Relaxed surfaces of ErNiSi3 (Cmmm)

Miller indices refer to the conventional cell with roughly a = 3.9 Å, b = 20.9 Å, c = 3.9 Å. A slab's termination, or an adsorbate's site, needn't be the most stable one. Unless it was free, the lattice is the bulk crystal's, which may come from another functional.

A (131) slab with CH3 added as an adsorbate (1 C, 6 Er, 3 H, 6 Ni and 18 Si atoms), relaxed in RPBE with the first 16 atoms held:
34
Lattice="5.5954 0 0 -1.4089 11.3552 0 0 0 21.3553" pbc="T T F"
Si 1.491 7.072 6.479
Ni -0.034 3.273 6.61
Si -0.215 10.778 6.811
Si 2.955 10.77 6.765
Er 2.739 4.409 6.884
Er 4.19 8.129 6.945
Si 1.54 1.742 6.999
Si 4 1.738 6.977
Si -0.058 5.432 7.047
Ni 1.375 9.217 7.121
Ni 2.798 2.153 9.006
Si 4.195 6.059 9.019
Si 0.132 9.691 9.134
Si 2.66 9.697 9.114
Er 0.006 3.301 9.33
Er 1.39 7.02 9.526
Si 1.272 0.62 9.744
Si 4.352 0.629 9.737
Si 2.787 4.266 9.833
Ni 4.19 8.171 9.845
Ni -0.06 1.08 11.717
Si 1.431 4.893 11.798
Si -0.157 8.593 11.833
Si 2.959 8.625 11.83
Er 2.783 2.207 11.892
Er 4.236 5.918 11.971
Si 0.186 10.916 12.037
Ni 1.422 7.057 12.23
Si -0.088 3.219 12.379
Si 2.674 10.878 12.583
C 2.695 10.803 14.517
H 1.954 10.083 14.894
H 3.695 10.49 14.853
H 3.893 0.433 14.96

A (131) slab with CH3 added as an adsorbate (1 C, 6 Er, 3 H, 6 Ni and 18 Si atoms), relaxed in RPBE with the first 16 atoms held:
34
Lattice="5.5954 0 0 -1.4089 11.3552 0 0 0 21.3553" pbc="T T F"
Si 1.491 7.072 6.479
Ni -0.034 3.273 6.61
Si -0.215 10.778 6.811
Si 2.955 10.77 6.765
Er 2.739 4.409 6.884
Er 4.19 8.129 6.945
Si 1.54 1.742 6.999
Si 4 1.738 6.977
Si -0.058 5.432 7.047
Ni 1.375 9.217 7.121
Ni 2.798 2.153 9.006
Si 4.195 6.059 9.019
Si 0.132 9.691 9.134
Si 2.66 9.697 9.114
Er 0.006 3.301 9.33
Er 1.39 7.02 9.526
Si 1.274 0.626 9.72
Si 4.332 0.617 9.731
Si 2.763 4.283 9.804
Ni 4.195 8.17 9.847
Ni 0.031 1.113 11.704
Si 1.524 4.894 11.825
Si -0.129 8.59 11.849
Er 2.831 2.194 11.855
Er 4.272 5.937 11.935
Si 3.001 8.595 11.879
Si 0.205 10.913 12.058
Si 2.649 10.918 12.096
Ni 1.444 7.057 12.253
Si -0.005 3.207 12.588
C 0.213 3.335 14.531
H 1.177 2.919 14.864
H 0.154 4.372 14.894
H 5.013 2.746 15.01

A (131) slab (6 Er, 6 Ni and 18 Si atoms), relaxed in RPBE with the first 16 atoms held:
30
Lattice="5.5954 0 0 -1.4089 11.3552 0 0 0 21.3553" pbc="T T F"
Si 1.491 7.072 6.479
Ni -0.034 3.273 6.61
Si -0.215 10.778 6.811
Si 2.955 10.77 6.765
Er 2.739 4.409 6.884
Er 4.19 8.129 6.945
Si 1.54 1.742 6.999
Si 4 1.738 6.977
Si -0.058 5.432 7.047
Ni 1.375 9.217 7.121
Ni 2.798 2.153 9.006
Si 4.195 6.059 9.019
Si 0.132 9.691 9.134
Si 2.66 9.697 9.114
Er 0.006 3.301 9.33
Er 1.39 7.02 9.526
Si 1.262 0.631 9.718
Si 4.332 0.626 9.739
Si 2.797 4.264 9.836
Ni 4.193 8.169 9.85
Ni 0.021 1.106 11.734
Si 1.452 4.891 11.803
Er 2.802 2.196 11.909
Si -0.148 8.58 11.86
Si 2.988 8.586 11.874
Er 4.251 5.915 11.969
Si 0.203 10.899 12.04
Si 2.627 10.908 12.088
Ni 1.428 7.049 12.245
Si -0.095 3.25 12.378
